Relaxed surfaces of Y2Se3 (Fddd)

Miller indices refer to the conventional cell with roughly a = 11.4 Å, b = 8.1 Å, c = 24.2 Å. A slab's termination, or an adsorbate's site, needn't be the most stable one. Unless it was free, the lattice is the bulk crystal's, which may come from another functional.

A (100) slab (24 Se and 16 Y atoms), relaxed in r2SCAN+rVV10:
40
Lattice="8.1766 0 0 -4.0883 12.1994 0 0 0 23.9451" pbc="T T F"
Se 2.912 1.134 7.294
Se 3.22 4.965 7.294
Se -1.16 9.127 7.63
Se 3.204 9.172 7.63
Se 7.266 1.14 7.688
Se -1.133 4.96 7.688
Y 5.049 7.106 7.738
Y -3.005 11.193 7.738
Y 4.995 2.912 7.868
Y 1.138 3.187 7.868
Y 3.046 9.099 10.404
Y -1.002 9.2 10.404
Se 5.146 7.147 10.507
Se -3.101 11.153 10.507
Y 7.176 0.991 10.553
Se 5.155 3.03 10.616
Se 0.977 3.07 10.616
Y -1.044 5.108 10.553
Se 0.969 7.143 10.556
Se 1.075 11.156 10.556
Se -0.977 9.13 13.329
Se 3.021 9.169 13.329
Se 3.101 1.047 13.438
Se 7.102 1.044 13.389
Se -0.969 5.056 13.389
Se 3.031 5.053 13.438
Y 1.044 7.091 13.392
Y 1 11.208 13.392
Y 1.002 2.999 13.541
Y 5.131 3.101 13.541
Y -1.138 9.012 16.077
Y 3.182 9.287 16.077
Y 3.005 1.006 16.207
Y 3.128 5.094 16.207
Se 4.972 3.027 16.315
Se 1.16 3.072 16.315
Se 1.133 7.239 16.257
Se 0.911 11.06 16.257
Se 4.957 7.234 16.651
Se -2.912 11.065 16.651

A (001) slab (12 Se and 8 Y atoms), relaxed in r2SCAN+rVV10:
20
Lattice="7.0392 0 0 -2.2904 6.6562 0 0 0 25.5027" pbc="T T F"
Se 1.654 0.107 7.673
Se 4.24 3.221 7.673
Y -0.573 1.664 7.924
Y -1.718 4.992 9.583
Se 5.284 0.023 9.748
Y 2.947 1.664 9.653
Se 0.61 3.305 9.748
Se 4.182 3.345 11.665
Se -0.578 6.639 11.665
Y -0.573 1.664 11.848
Y -1.718 4.992 13.655
Se 5.327 0.017 13.838
Se 0.567 3.311 13.838
Se 4.138 3.351 15.754
Y 1.802 4.992 15.85
Se -0.535 6.633 15.754
Y -0.573 1.664 15.919
Y -1.718 4.992 17.579
Se 0.509 3.435 17.83
Se 3.095 6.549 17.83

A (013) slab (48 Se and 32 Y atoms), relaxed in r2SCAN+rVV10:
80
Lattice="11.4606 0 0 0 17.2989 0 0 0 24.105" pbc="T T F"
Se 4.412 7.237 7.323
Se 1.319 15.886 7.323
Se 7.126 4.469 7.397
Se 10.065 13.119 7.397
Se 4.264 1.668 7.741
Se 1.398 4.229 7.709
Se 9.93 7.09 7.746
Se 1.466 10.317 7.741
Se 4.333 12.879 7.709
Se 7.261 15.739 7.746
Se 10.112 1.464 7.769
Y 9.892 4.343 7.833
Se 7.079 10.113 7.769
Y 7.299 12.992 7.833
Y 1.525 1.34 7.877
Y 4.356 4.464 7.887
Y 7.15 7.21 7.855
Y 4.205 9.989 7.877
Y 1.375 13.113 7.887
Y 10.041 15.86 7.855
Y 4.358 1.434 10.518
Y 10.023 7.246 10.54
Y 1.372 10.084 10.518
Y 7.167 15.896 10.54
Se 1.451 1.507 10.631
Y 10.034 1.505 10.646
Se 4.275 4.325 10.649
Se 10.038 4.344 10.59
Y 1.431 4.387 10.584
Se 7.151 7.305 10.632
Se 4.28 10.156 10.631
Y 7.157 10.154 10.646
Se 1.455 12.975 10.649
Y 4.299 13.037 10.584
Se 7.153 12.993 10.59
Se 10.04 15.955 10.632
Se 7.201 1.446 10.669
Se 1.395 7.229 10.698
Se 9.99 10.096 10.669
Se 4.336 15.878 10.698
Se 4.336 1.467 13.407
Se 9.99 7.249 13.436
Se 1.395 10.117 13.407
Se 7.201 15.899 13.436
Se 10.04 1.391 13.473
Y 4.299 4.308 13.521
Se 1.455 4.37 13.456
Se 7.153 4.352 13.515
Se 4.28 7.189 13.474
Y 7.157 7.191 13.459
Se 7.151 10.04 13.473
Y 1.431 12.958 13.521
Se 4.275 13.02 13.456
Se 10.038 13.002 13.515
Se 1.451 15.838 13.474
Y 10.034 15.841 13.459
Y 7.167 1.45 13.565
Y 1.372 7.262 13.587
Y 10.023 10.099 13.565
Y 4.358 15.911 13.587
Y 10.041 1.486 16.25
Y 1.375 4.232 16.218
Y 4.205 7.356 16.228
Y 7.15 10.135 16.25
Y 4.356 12.881 16.218
Y 1.525 16.005 16.228
Y 7.299 4.353 16.272
Se 7.079 7.232 16.336
Y 9.892 13.002 16.272
Se 10.112 15.882 16.336
Se 7.261 1.606 16.359
Se 4.333 4.467 16.396
Se 1.466 7.028 16.364
Se 9.93 10.256 16.359
Se 1.398 13.116 16.396
Se 4.264 15.677 16.364
Se 10.065 4.226 16.708
Se 7.126 12.876 16.708
Se 1.319 1.459 16.782
Se 4.412 10.108 16.782

A (012) slab (48 Se and 32 Y atoms), relaxed in r2SCAN+rVV10:
80
Lattice="11.4606 0 0 5.7303 14.6861 0 0 0 28.4735" pbc="T T F"
Se 12.687 8.807 7.124
Se 7.423 9.124 7.692
Y 10.19 8.884 7.995
Se 10.021 6.213 8.259
Se 4.354 6.307 8.286
Y 12.871 6.419 8.351
Y 7.26 6.454 8.429
Se 4.472 0.773 8.933
Se 1.511 3.654 8.89
Se 7.106 3.663 8.99
Y 4.244 3.555 9.084
Se 9.947 0.748 9.51
Y 7.185 0.878 9.603
Se 12.846 12.783 9.694
Se 7.151 12.75 9.975
Y 15.607 12.756 10.07
Y 10.096 12.988 10.138
Y 7.188 9.944 10.384
Se 4.335 9.927 10.542
Se 10.055 10.142 10.481
Se 12.914 6.996 11.099
Y 4.282 7.103 11.056
Se 7.131 7.092 11.107
Y 12.848 4.166 11.615
Se 4.29 4.298 11.748
Se 9.997 4.219 11.787
Y 7.157 4.322 11.795
Y 10.019 1.407 12.241
Se 7.146 1.508 12.312
Se 1.4 1.412 12.38
Se 15.759 13.249 12.79
Y 7.148 13.276 12.79
Se 10 13.24 12.868
Se 7.177 10.47 13.238
Y 10.035 10.371 13.325
Se 12.904 10.414 13.406
Y 4.308 10.46 13.356
Y 12.885 7.599 13.899
Se 4.274 7.67 13.866
Se 10.055 7.627 14.021
Se 12.867 4.783 14.453
Se 7.187 4.74 14.607
Y 10.036 4.811 14.574
Y 1.425 2.038 15.148
Y 7.153 1.95 15.117
Se 10.017 1.995 15.067
Se 4.283 1.94 15.235
Se 7.191 13.856 15.605
Y 10.043 13.82 15.684
Se 12.892 13.847 15.683
Se 10.061 10.998 16.093
Se 4.315 10.902 16.161
Y 12.902 11.003 16.232
Y 4.304 8.088 16.678
Se 7.171 8.112 16.726
Se 12.924 8.191 16.686
Y 10.074 8.244 16.858
Se 4.33 5.318 17.367
Y 7.179 5.307 17.418
Se 10.007 5.414 17.374
Se 7.126 2.483 17.931
Se 1.405 2.268 17.993
Y 4.273 2.466 18.09
Y 7.095 14.108 18.336
Y 13.045 14.34 18.404
Se 10.04 14.346 18.499
Se 15.806 14.313 18.779
Y 15.736 11.532 18.871
Se 12.974 11.662 18.964
Y 7.217 8.855 19.39
Se 4.354 8.747 19.483
Se 6.988 11.637 19.541
Se 9.95 8.756 19.583
Y 4.201 5.956 20.044
Y 10.05 5.991 20.123
Se 7.107 6.103 20.188
Se 12.9 6.197 20.215
Y 12.731 3.526 20.478
Se 4.037 3.286 20.781
Se 10.235 3.603 21.349
